Relaxed structures from a DFT study of interstitial H in amorphous InGaZnO4 (cooled at 3 K/ps)

They can include metastable forms and reference structures, such as a clean host or a free molecule. Learned potentials proposed many of the starting structures, and made any amorphous part.

A periodic cell (24 Ga, 24 In, 96 O and 24 Zn atoms), relaxed in r2SCAN:
168
Lattice="12.854 0 0 0 12.854 0 0 0 12.854" pbc="T T T"
O 0.251 7.87 0.09
In 6.066 11.818 0.434
O 12.571 2.393 0.503
O 5.104 2.786 0.675
Ga 11.919 4.092 0.839
Zn 1.324 6.184 0.832
In 11.691 11.618 0.763
O 1.784 12.814 0.76
O 9.985 12.848 0.836
O 10.542 9.939 0.949
Ga 1.769 8.88 0.999
O 7.871 10.795 0.995
O 10.326 7.163 1.086
In 3.663 0.973 1.247
O 7.389 6.895 1.19
Ga 11.697 8.512 1.17
In 5.501 6.032 1.26
O 0.358 10.144 1.259
O 7.879 2.671 1.439
Zn 9.722 1.778 1.514
O 2.469 2.73 1.467
Zn 8.602 4.541 1.649
O 3.47 5.299 1.697
In 7.069 8.899 1.717
O 2.92 10.167 1.777
O 10.441 3.644 1.867
O 0.103 5.158 1.863
O 5.531 0.39 2.035
In 0.793 1.611 2.08
O 4.92 7.902 2.14
O 1.791 7.497 2.286
O 5.781 10.484 2.467
O 12.513 12.636 2.465
In 6.008 2.642 2.623
Zn 9.048 10.919 2.567
In 1.437 11.392 2.63
O 6.114 4.778 2.804
Ga 4.284 9.526 2.783
Zn 3.416 6.778 3.038
O 2.38 0.366 3.128
Zn 2.875 3.943 3.137
O 11.886 8.252 3.079
O 8.686 8.948 3.103
In 10.018 7.05 3.226
O 10.286 1.274 3.407
O 8.691 5.451 3.39
Zn 6.136 12.117 3.559
O 4.164 2.564 3.709
In 0.355 6.357 3.667
O 0.03 2.574 3.783
In 11.06 3.639 3.925
O 8.014 12.131 3.894
Ga 11.383 12.738 3.906
O 10.557 11.039 4.024
Ga 7.001 5.731 4.112
O 11.353 5.649 4.266
Ga 3.567 0.988 4.379
O 6.824 2.062 4.426
O 1.805 4.93 4.398
O 0.552 10.458 4.398
O 3.716 9.496 4.538
Ga 11.611 9.473 4.52
O 6.758 7.508 4.639
In 8.655 1.339 4.67
O 4.017 6.405 4.763
O 4.622 12.387 4.777
Zn 8.323 8.553 4.993
O 10.255 8.011 5.228
Zn 1.89 9.152 5.175
O 1.168 7.44 5.305
Zn 0.795 2.113 5.437
Zn 8.937 11.382 5.428
O 12.271 0.271 5.505
O 9.962 2.943 5.55
O 6.704 4.918 5.734
In 4.944 8.017 5.704
O 2.458 1.25 5.825
Ga 2.445 6.101 5.811
Zn 6.32 3.038 5.964
Ga 4.035 11.194 6.041
O 9.3 0.197 6.278
O 11.75 9.929 6.375
In 0.328 11.465 6.4
Zn 11.068 1.437 6.537
O 8.595 9.82 6.517
O 5.322 9.984 6.519
Zn 10.618 6.699 6.63
O 2.301 10.63 6.601
O 3.456 7.299 7.144
O 0.026 2.538 7.176
O 4.923 2.605 7.164
Ga 3.538 1.476 7.305
O 1.539 5.405 7.341
Ga 6.939 5.833 7.284
O 11.341 5.093 7.37
O 6.311 7.617 7.463
Ga 10.284 9.668 7.48
O 3.99 12.504 7.536
O 7.636 2.702 7.55
In 9.546 3.889 7.556
O 8.734 5.865 7.618
Ga 0.099 4.34 7.748
In 6.874 9.796 7.799
Zn 8.397 0.848 7.908
O 10.208 1.983 8.093
O 6.99 11.968 8.216
O 10.284 8.01 8.268
Zn 1.783 7.016 8.498
O 10.214 11.156 8.522
O 0.576 12.044 8.466
O 2.544 2.305 8.558
O 5.862 5.094 8.626
In 4.725 6.943 8.796
In 2.382 10.841 8.807
In 6.048 2.93 8.924
Ga 5.314 12.286 8.874
In 0.717 1.473 9.016
O 1.93 8.839 9.154
Zn 8.769 7.043 9.264
Zn 2.703 4.033 9.485
O 0.584 3.934 9.576
O 4.343 10.89 9.619
Zn 8.544 11.505 9.592
O 5.17 1.082 9.668
O 3.113 5.933 9.7
O 7.591 9.703 9.704
O 9.775 3.868 9.797
O 8.685 0.676 9.885
Ga 10.05 2 9.938
O 11.802 1.061 10.018
O 0.195 6.84 10.049
Zn 11.31 7.837 9.966
In 11.644 11.573 9.99
O 7.129 6.976 10.273
O 4.823 8.253 10.463
O 12.003 9.572 10.509
O 2.041 0.58 10.56
O 6.8 3.468 10.774
Ga 3.758 1.244 10.858
Ga 0.36 5.217 10.906
Zn 6.446 5.326 10.875
O 9.93 6.764 10.902
O 3.568 3.062 11.006
In 0.964 8.717 11.012
Ga 6.665 8.7 10.987
Ga 10 4.907 11.24
Ga 3.982 9.813 11.234
O 2.199 10.655 11.168
O 9.756 11.494 11.25
Zn 3.461 6.722 11.479
Zn 11.94 1.37 11.942
O 9.985 1.911 11.866
O 11.73 4.721 11.948
Ga 1.633 12.246 11.908
O 12.587 12.239 11.852
Ga 9.105 0.238 11.973
O 1.834 5.309 12.062
O 4.933 5.592 12.158
O 5.577 10.055 12.167
O 4.297 0.139 12.278
O 7.306 0.364 12.316
O 2.797 8.411 12.264
O 8.07 8.594 12.262
In 6.846 2.353 12.451
Zn 9.137 10.153 12.467
O 8.722 5.085 12.577
In 3.437 3.991 12.841
Ga 8.872 6.977 12.753

A periodic cell (24 Ga, 1 H, 24 In, 96 O and 24 Zn atoms, charge -1), relaxed in r2SCAN:
169
Lattice="12.854 0 0 0 12.854 0 0 0 12.854" pbc="T T T"
In 3.418 4.171 0.109
Ga 8.765 7.065 0.112
O 0.255 8.002 0.146
O 12.712 2.644 0.45
In 6.067 11.615 0.518
O 1.854 0.144 0.662
O 5.039 2.858 0.698
O 10.595 9.9 0.689
Ga 11.74 4.184 0.79
Ga 1.793 9.108 0.921
In 11.606 11.65 0.895
O 7.782 2.493 1.025
O 9.753 12.667 0.958
In 3.673 1.12 1.132
Zn 1.036 6.374 1.135
O 10.272 7.177 1.149
Ga 11.612 8.493 1.13
O 7.801 10.533 1.073
O 0.421 10.378 1.246
In 5.648 6.196 1.293
Zn 9.551 1.696 1.393
Zn 8.438 4.372 1.471
O 7.494 7.133 1.488
O 3.001 10.426 1.632
O 2.565 2.905 1.662
O 10.287 3.531 1.701
O 5.49 0.384 1.937
O 3.855 5.293 1.892
O 12.301 5.512 1.92
In 0.821 1.899 2.137
O 4.919 8.003 2.168
O 1.897 7.876 2.307
O 12.562 0.095 2.383
In 6.195 2.531 2.441
In 7.077 8.95 2.416
Zn 8.911 11.427 2.424
O 6.59 4.725 2.472
In 1.501 11.643 2.528
H 1.791 5.301 2.557
O 5.684 10.569 2.574
Ga 4.164 9.595 2.746
Zn 3.387 6.859 2.986
O 11.795 8.426 3.026
O 2.414 0.586 3.081
Zn 3.29 4.009 3.309
O 9.023 5.24 3.346
In 10.561 6.691 3.306
O 10.165 1.43 3.422
O 10.71 11.31 3.51
Zn 6.008 12.209 3.575
O 8.481 9.773 3.722
Ga 11.403 0.141 3.838
O 0.013 2.92 3.809
O 7.86 12.494 3.787
O 4.496 2.558 3.916
In 10.694 3.557 3.852
In 0.571 5.276 3.887
Ga 7.306 5.67 3.925
O 7.183 2.547 4.226
Ga 11.651 9.846 4.173
O 0.648 10.487 4.231
O 6.835 7.49 4.302
Zn 1.616 8.699 4.293
Ga 3.557 1.043 4.421
O 3.528 9.329 4.451
O 11.528 5.314 4.608
O 4.012 6.279 4.687
O 4.471 12.334 4.734
In 8.605 1.369 4.947
O 2.192 4.286 4.999
O 1.257 6.988 5.027
Zn 8.397 8.369 5.093
O 10.091 7.576 5.172
Zn 8.578 11.233 5.155
O 12.253 0.304 5.464
Zn 1.121 2.686 5.489
Zn 5.867 3.192 5.47
O 6.703 4.96 5.5
In 4.901 7.941 5.596
O 10.021 2.884 5.7
O 2.445 1.298 5.858
Ga 2.573 5.982 5.952
O 11.574 10.065 6.05
Ga 3.931 11.162 6.057
In 0.33 11.464 6.285
O 9.099 12.755 6.264
O 5.27 9.94 6.365
O 8.538 9.772 6.523
Zn 11.354 1.628 6.559
Zn 10.528 6.564 6.714
O 2.24 10.725 6.667
O 5.015 2.494 6.978
Ga 6.965 5.765 7.098
O 0.16 2.66 7.225
O 3.56 7.154 7.162
Ga 3.586 1.467 7.312
O 6.334 7.559 7.256
Ga 10.25 9.738 7.34
O 7.791 2.535 7.532
O 1.521 5.461 7.493
O 4.069 12.512 7.494
O 8.698 5.803 7.636
In 9.533 3.801 7.675
O 11.285 5.076 7.664
In 6.796 9.73 7.703
Zn 8.614 0.711 7.945
Ga 0.082 4.427 7.949
O 10.357 1.871 8.137
O 10.313 8.071 8.116
O 5.799 4.954 8.273
O 6.938 11.78 8.416
O 0.472 12.08 8.41
O 10.212 11.145 8.505
Zn 1.915 7.067 8.564
O 2.662 2.278 8.667
In 6.163 2.91 8.728
In 4.907 6.788 8.832
In 2.264 10.894 8.808
Ga 5.273 12.296 8.928
In 0.74 1.446 8.97
Zn 8.625 7.246 9.191
O 1.961 8.873 9.182
Zn 2.672 4.102 9.549
O 7.659 9.344 9.528
O 5.12 1.166 9.564
O 4.205 10.963 9.633
Zn 8.522 11.297 9.574
O 0.617 3.979 9.732
O 3.187 5.962 9.791
Zn 11.331 7.834 9.785
O 8.75 0.634 9.926
O 9.663 3.746 9.902
Ga 10.123 1.931 10.011
In 11.592 11.582 10.014
O 11.894 1.107 10.095
O 6.875 6.799 10.105
O 0.225 6.862 10.114
O 4.769 8.292 10.376
O 12.02 9.577 10.376
O 1.997 0.526 10.5
O 9.908 6.796 10.62
Ga 3.62 1.42 10.683
O 6.598 3.355 10.727
Ga 6.588 8.594 10.907
In 0.927 8.73 11.005
O 3.338 3.168 11.147
Ga 9.911 5.049 11.12
Zn 6.639 5.198 11.135
Ga 0.374 5.285 11.057
Ga 3.917 9.837 11.171
O 2.093 10.685 11.197
O 9.655 11.366 11.223
Zn 3.539 6.825 11.514
Ga 9.044 0.134 11.913
O 11.603 4.843 11.92
Ga 1.518 12.273 11.902
O 12.486 12.274 11.938
Zn 12.056 1.432 12.021
O 10.085 1.699 11.969
O 8.053 8.451 12.031
O 4.487 0.556 12.123
O 5.534 10.079 12.051
O 7.247 0.078 12.233
In 6.369 1.941 12.191
O 4.998 5.706 12.234
O 2.801 8.494 12.235
O 1.729 5.467 12.362
O 8.52 5.26 12.45
Zn 9.017 10.032 12.476

A periodic cell (24 Ga, 1 H, 24 In, 96 O and 24 Zn atoms, charge -1), relaxed in HSE06:
169
Lattice="12.854 0 0 0 12.854 0 0 0 12.854" pbc="T T T"
In 3.415 4.169 0.116
Ga 8.755 7.069 0.123
O 0.242 8.022 0.148
O 12.704 2.621 0.463
In 6.09 11.613 0.51
O 1.879 0.117 0.664
O 5.041 2.864 0.712
O 10.602 9.913 0.703
Ga 11.749 4.17 0.793
Ga 1.786 9.101 0.927
In 11.621 11.652 0.88
O 9.772 12.663 0.947
O 7.778 2.498 1.045
In 3.677 1.118 1.119
Zn 1.026 6.381 1.112
Ga 11.603 8.497 1.145
O 7.799 10.525 1.07
O 10.257 7.194 1.167
In 5.638 6.186 1.31
O 0.423 10.383 1.251
Zn 9.549 1.692 1.387
Zn 8.449 4.372 1.483
O 7.468 7.147 1.473
O 2.562 2.881 1.641
O 10.3 3.523 1.714
O 2.986 10.401 1.657
O 5.484 0.372 1.906
O 3.848 5.282 1.895
O 12.316 5.506 1.901
In 0.826 1.886 2.137
O 4.915 7.988 2.161
O 1.893 7.849 2.292
O 12.568 0.08 2.378
In 6.187 2.547 2.447
In 7.073 8.947 2.416
Zn 8.925 11.414 2.414
O 6.586 4.732 2.488
In 1.506 11.639 2.522
H 1.798 5.254 2.568
O 5.683 10.553 2.558
Ga 4.17 9.576 2.743
Zn 3.392 6.849 2.998
O 11.782 8.427 3.038
O 2.403 0.576 3.083
Zn 3.277 3.995 3.309
O 9.018 5.251 3.331
In 10.558 6.683 3.312
O 10.183 1.417 3.418
O 10.705 11.307 3.546
Zn 6.009 12.205 3.546
O 8.468 9.766 3.711
Ga 11.419 0.131 3.837
O 0.019 2.886 3.808
In 10.724 3.537 3.848
O 7.865 12.482 3.767
O 4.485 2.55 3.905
In 0.583 5.285 3.879
Ga 7.311 5.68 3.931
O 7.144 2.486 4.236
Ga 11.669 9.853 4.175
O 0.657 10.485 4.232
O 6.83 7.489 4.303
Zn 1.623 8.687 4.278
Ga 3.557 1.034 4.411
O 3.539 9.27 4.434
O 11.541 5.296 4.562
O 4.008 6.275 4.709
O 4.474 12.328 4.718
In 8.618 1.356 4.904
O 2.177 4.289 5.004
O 1.254 6.982 5.025
Zn 8.4 8.375 5.084
Zn 8.582 11.236 5.144
O 10.07 7.538 5.169
O 12.246 0.285 5.473
Zn 1.132 2.685 5.495
Zn 5.872 3.197 5.479
O 6.734 4.956 5.507
In 4.883 7.94 5.609
O 10.009 2.877 5.68
O 2.473 1.312 5.859
Ga 2.563 5.98 5.957
O 11.594 10.058 6.054
Ga 3.965 11.208 6.09
In 0.338 11.46 6.283
O 9.053 12.773 6.258
O 5.26 9.938 6.379
O 8.547 9.777 6.522
Zn 11.352 1.644 6.55
Zn 10.51 6.575 6.743
O 2.26 10.774 6.667
O 5.005 2.552 7.002
Ga 6.962 5.768 7.104
O 0.165 2.648 7.236
O 3.553 7.151 7.171
Ga 3.602 1.494 7.318
O 6.321 7.559 7.252
Ga 10.261 9.74 7.337
O 1.508 5.461 7.492
O 4.126 12.553 7.471
O 7.785 2.574 7.574
O 11.283 5.051 7.631
In 9.53 3.808 7.68
O 8.69 5.806 7.654
In 6.803 9.728 7.691
Zn 8.611 0.756 7.932
Ga 0.077 4.418 7.951
O 10.353 1.889 8.129
O 10.334 8.082 8.116
O 5.803 4.973 8.288
O 6.92 11.748 8.442
O 0.486 12.072 8.407
O 10.229 11.139 8.505
Zn 1.914 7.061 8.57
O 2.649 2.268 8.673
In 6.156 2.934 8.747
In 4.904 6.796 8.831
In 2.246 10.867 8.801
Ga 5.269 12.305 8.936
In 0.745 1.416 8.961
Zn 8.616 7.247 9.209
O 1.931 8.873 9.179
O 5.105 1.18 9.548
O 7.662 9.315 9.504
Zn 2.653 4.112 9.562
O 4.172 10.985 9.616
Zn 8.531 11.302 9.556
O 0.611 4.005 9.735
O 3.195 5.976 9.792
Zn 11.33 7.847 9.795
O 8.764 0.625 9.913
O 9.68 3.746 9.909
Ga 10.125 1.929 10.001
In 11.585 11.579 10.02
O 11.894 1.093 10.074
O 6.856 6.796 10.12
O 0.223 6.876 10.137
O 4.773 8.31 10.37
O 12.027 9.591 10.387
O 1.983 0.562 10.527
O 9.914 6.785 10.611
Ga 3.612 1.448 10.673
O 6.586 3.349 10.745
Ga 6.594 8.59 10.894
In 0.924 8.74 11.009
O 3.346 3.192 11.149
Ga 9.917 5.047 11.128
Ga 0.368 5.296 11.065
Zn 6.616 5.196 11.151
Ga 3.915 9.851 11.158
O 2.094 10.693 11.187
O 9.65 11.365 11.217
Zn 3.544 6.836 11.517
Ga 9.046 0.133 11.901
O 11.606 4.833 11.927
Ga 1.524 12.275 11.897
O 12.492 12.276 11.933
Zn 12.055 1.432 12.004
O 10.087 1.69 11.955
O 8.06 8.449 12.021
O 5.526 10.113 12.033
O 4.49 0.603 12.108
O 7.254 0.098 12.244
In 6.361 1.946 12.211
O 2.786 8.507 12.225
O 4.989 5.712 12.258
O 1.732 5.462 12.359
O 8.535 5.267 12.46
Zn 9.027 10.028 12.481

A periodic cell (24 Ga, 24 In, 96 O and 24 Zn atoms), relaxed in r2SCAN:
168
Lattice="12.854 0 0 0 12.854 0 0 0 12.854" pbc="T T T"
In 3.396 4.129 0.1
Ga 8.775 7.039 0.168
O 0.262 7.984 0.153
O 12.81 2.566 0.419
In 6.082 11.633 0.528
O 1.889 0.11 0.687
O 5.056 2.883 0.729
Ga 11.942 4.148 0.797
O 10.591 9.837 0.77
Ga 1.796 9.114 0.933
In 11.605 11.606 0.883
Zn 1.331 6.418 0.984
O 9.778 12.658 0.987
O 7.835 2.584 1.091
O 7.804 10.53 1.075
In 3.697 1.106 1.165
O 10.323 7.067 1.219
Ga 11.645 8.441 1.197
In 5.514 6.184 1.335
O 0.402 10.339 1.307
Zn 9.615 1.729 1.367
Zn 8.564 4.396 1.459
O 7.442 7.071 1.492
O 2.592 2.886 1.686
O 10.439 3.598 1.7
O 2.994 10.425 1.655
O 0.12 5.231 1.861
O 3.46 5.428 1.859
O 5.523 0.403 1.969
In 0.842 1.878 2.164
O 4.907 8.018 2.151
O 1.886 7.855 2.309
O 12.556 0.07 2.387
In 7.074 8.929 2.395
Zn 8.912 11.415 2.427
In 6.218 2.56 2.477
In 1.495 11.642 2.544
O 5.699 10.573 2.582
O 6.198 4.763 2.67
Ga 4.177 9.616 2.758
O 2.408 0.581 3.112
Zn 3.404 6.963 3.122
O 11.741 8.392 3.111
Zn 3.397 4.023 3.273
O 8.851 5.234 3.266
O 10.162 1.433 3.404
In 10.31 6.787 3.394
O 10.662 11.322 3.611
Zn 6.029 12.204 3.599
O 8.517 9.7 3.698
Ga 11.405 0.148 3.845
O 12.85 2.897 3.828
O 7.88 12.465 3.82
O 4.517 2.555 3.945
In 10.691 3.52 3.852
In 0.533 5.269 3.898
Ga 7.164 5.68 3.954
Ga 11.644 9.863 4.2
O 7.208 2.559 4.257
O 6.751 7.518 4.324
Zn 1.576 8.709 4.258
O 0.641 10.477 4.251
Ga 3.576 1.044 4.43
O 11.438 5.36 4.395
O 3.524 9.21 4.422
O 4.081 6.211 4.725
O 4.473 12.322 4.734
O 2.156 4.307 4.845
O 1.321 6.941 4.921
In 8.615 1.357 4.962
Zn 8.682 11.231 5.144
Zn 8.272 8.41 5.163
O 9.911 7.502 5.291
O 12.282 0.299 5.462
Zn 1.122 2.656 5.46
Zn 5.911 3.208 5.511
O 6.776 4.963 5.587
In 4.909 7.95 5.632
O 10.037 2.877 5.71
O 2.48 1.329 5.871
Ga 2.607 5.965 5.93
O 11.584 10.034 6.083
Ga 3.975 11.233 6.134
In 0.337 11.457 6.307
O 9.179 12.77 6.276
O 5.27 9.957 6.393
O 8.531 9.819 6.547
Zn 11.35 1.592 6.571
O 2.273 10.77 6.683
Zn 10.437 6.58 6.849
O 5.018 2.571 7.02
O 0.18 2.64 7.205
Ga 7.002 5.782 7.175
O 3.557 7.164 7.154
Ga 3.613 1.509 7.324
O 6.357 7.58 7.295
O 1.521 5.459 7.419
Ga 10.242 9.75 7.369
O 4.133 12.568 7.516
O 7.811 2.515 7.577
O 11.305 5.047 7.592
In 9.553 3.78 7.705
In 6.796 9.759 7.747
O 8.712 5.782 7.777
Ga 0.099 4.408 7.911
Zn 8.643 0.688 7.972
O 10.384 1.861 8.162
O 10.28 8.1 8.182
O 5.827 4.979 8.343
O 6.975 11.807 8.446
O 0.481 12.071 8.424
Zn 1.918 7.059 8.542
O 10.217 11.157 8.53
O 2.669 2.275 8.682
In 6.188 2.93 8.767
In 4.912 6.813 8.843
In 2.277 10.89 8.831
In 0.755 1.442 8.972
Ga 5.309 12.316 8.966
O 1.981 8.868 9.183
Zn 8.626 7.26 9.304
O 5.158 1.18 9.608
Zn 2.703 4.086 9.555
O 7.649 9.366 9.583
O 4.232 10.968 9.636
Zn 8.544 11.286 9.621
O 0.631 3.979 9.691
O 3.197 5.951 9.741
Zn 11.335 7.861 9.825
O 9.761 3.746 9.94
O 8.791 0.629 9.971
Ga 10.161 1.925 10.04
In 11.618 11.585 10.017
O 11.918 1.078 10.109
O 0.237 6.873 10.065
O 6.876 6.82 10.178
O 4.766 8.284 10.408
O 12.044 9.587 10.401
O 2.023 0.504 10.506
Ga 3.644 1.394 10.706
O 9.956 6.792 10.681
O 6.646 3.371 10.763
Ga 0.393 5.296 10.997
Ga 6.59 8.608 10.972
In 0.948 8.72 11.007
O 3.366 3.142 11.145
Ga 9.977 5.042 11.173
Zn 6.637 5.209 11.174
Ga 3.931 9.831 11.181
O 2.127 10.673 11.213
O 9.69 11.355 11.267
Zn 3.516 6.79 11.491
Ga 9.071 0.129 11.938
Ga 1.552 12.262 11.916
Zn 12.09 1.375 12.032
O 10.123 1.693 12.019
O 11.689 4.872 11.97
O 12.521 12.232 11.952
O 8.086 8.431 12.077
O 5.55 10.078 12.068
O 4.518 0.549 12.159
In 6.39 1.971 12.225
O 1.831 5.481 12.197
O 7.281 0.125 12.3
O 4.964 5.666 12.273
O 2.801 8.476 12.257
O 8.568 5.245 12.473
Zn 9.048 10.013 12.502

A periodic cell (24 Ga, 1 H, 24 In, 96 O and 24 Zn atoms, charge +1), relaxed in r2SCAN:
169
Lattice="12.854 0 0 0 12.854 0 0 0 12.854" pbc="T T T"
In 3.426 3.978 0.019
O 0.233 7.833 0.106
In 6.061 11.79 0.416
O 12.568 2.381 0.505
O 5.092 2.755 0.681
O 1.786 12.791 0.747
Zn 1.265 6.166 0.831
In 11.659 11.595 0.753
O 9.949 12.81 0.849
Ga 11.916 4.072 0.857
O 10.517 9.907 0.921
Ga 1.749 8.863 0.992
O 7.855 10.766 0.99
O 10.332 7.128 1.099
In 3.673 0.958 1.244
Ga 11.682 8.504 1.167
In 5.539 5.989 1.285
O 7.455 6.822 1.289
O 0.332 10.123 1.256
O 7.875 2.626 1.386
Zn 9.711 1.755 1.49
O 2.467 2.711 1.506
Zn 8.512 4.531 1.596
In 7.069 8.863 1.715
O 10.392 3.654 1.81
O 3.521 5.259 1.766
O 2.892 10.139 1.787
O 0.176 5.042 1.948
O 5.54 0.35 2.021
In 0.805 1.537 2.03
O 4.929 7.881 2.088
O 1.776 7.453 2.279
O 5.776 10.451 2.461
O 12.488 12.63 2.46
In 6.055 2.559 2.605
Zn 9.022 10.914 2.556
In 1.408 11.362 2.64
O 6.227 4.706 2.775
Ga 4.279 9.502 2.763
Zn 3.439 6.822 3.021
O 2.343 0.344 3.129
O 11.875 8.246 3.083
O 8.674 8.92 3.113
Zn 3.046 3.947 3.176
In 9.982 7.065 3.225
H 0.343 3.653 3.313
O 10.278 1.308 3.402
O 8.79 5.315 3.445
Zn 6.108 12.079 3.562
O 4.224 2.499 3.691
O 0.006 2.807 3.68
In 0.332 6.414 3.655
In 10.694 3.779 3.898
O 7.987 12.097 3.897
Ga 11.335 12.725 3.899
O 10.526 11.019 3.99
Ga 7.063 5.647 4.124
O 11.374 5.671 4.245
Ga 3.527 0.969 4.381
O 6.863 2.051 4.425
O 0.538 10.415 4.394
O 3.707 9.335 4.496
Ga 11.575 9.476 4.521
O 1.808 4.619 4.603
O 6.766 7.428 4.612
In 8.662 1.272 4.699
O 3.983 6.286 4.728
O 4.556 12.336 4.744
Zn 8.289 8.531 5.008
O 10.229 7.996 5.231
Zn 1.881 9.13 5.179
O 1.239 7.357 5.256
Zn 8.894 11.344 5.439
O 12.221 0.261 5.461
Zn 1.178 2.915 5.452
O 9.912 2.945 5.579
O 6.74 4.875 5.749
In 4.94 7.94 5.674
O 2.452 1.45 5.786
Ga 2.472 6.035 5.859
Zn 6.358 2.994 5.977
Ga 4.035 11.196 6.079
O 9.299 0.142 6.285
O 11.729 9.93 6.368
In 0.298 11.497 6.358
Zn 11.238 1.583 6.48
O 8.564 9.787 6.528
O 5.301 9.946 6.484
O 2.287 10.627 6.569
Zn 10.548 6.73 6.689
O 0.093 2.656 7.082
O 3.475 7.23 7.127
O 4.948 2.609 7.169
Ga 3.537 1.513 7.278
Ga 6.937 5.813 7.292
O 11.3 5.125 7.396
O 1.51 5.414 7.38
O 6.294 7.593 7.445
Ga 10.265 9.677 7.481
O 3.975 12.534 7.511
O 7.666 2.68 7.577
In 9.53 3.891 7.596
O 8.723 5.877 7.651
Ga 0.045 4.393 7.823
In 6.83 9.771 7.806
Zn 8.495 0.844 7.894
O 10.3 1.995 8.06
O 6.958 11.915 8.246
O 10.261 8.028 8.292
O 0.566 12.05 8.428
Zn 1.786 7.007 8.524
O 10.196 11.155 8.527
O 2.55 2.315 8.56
O 5.862 5.07 8.625
In 4.733 6.904 8.807
In 2.339 10.831 8.786
In 6.063 2.912 8.928
Ga 5.287 12.29 8.872
In 0.727 1.462 8.957
O 1.91 8.829 9.138
Zn 8.728 7.094 9.288
Zn 2.69 4.025 9.521
O 0.561 3.93 9.609
O 4.304 10.881 9.58
Zn 8.515 11.485 9.583
O 5.158 1.079 9.676
O 3.107 5.924 9.725
O 7.599 9.638 9.701
O 9.808 3.846 9.812
O 8.725 0.67 9.851
Ga 10.096 1.978 9.917
O 11.841 1.05 9.998
Zn 11.295 7.838 9.978
In 11.627 11.566 9.985
O 0.179 6.829 10.067
O 7.08 6.961 10.278
O 2.03 0.559 10.536
O 4.785 8.243 10.456
O 12.001 9.569 10.516
O 6.794 3.447 10.78
Ga 3.737 1.235 10.856
Ga 0.354 5.215 10.937
Zn 6.471 5.301 10.921
O 9.909 6.772 10.918
O 3.534 3.047 11.038
In 0.956 8.703 11.008
Ga 6.626 8.687 10.993
Ga 9.995 4.908 11.241
Ga 3.957 9.816 11.202
O 2.178 10.64 11.154
O 9.732 11.463 11.242
Zn 3.481 6.724 11.496
Zn 11.97 1.361 11.922
O 10.02 1.864 11.853
Ga 1.618 12.235 11.89
O 12.571 12.229 11.853
Ga 9.11 0.215 11.964
O 11.72 4.752 11.993
O 1.828 5.292 12.096
O 5.554 10.05 12.132
O 4.934 5.579 12.193
O 4.294 0.128 12.272
O 7.301 0.315 12.265
O 2.769 8.399 12.265
O 8 8.555 12.316
In 6.799 2.288 12.421
Zn 9.099 10.122 12.45
O 8.67 5.082 12.535
Ga 8.873 6.96 12.765
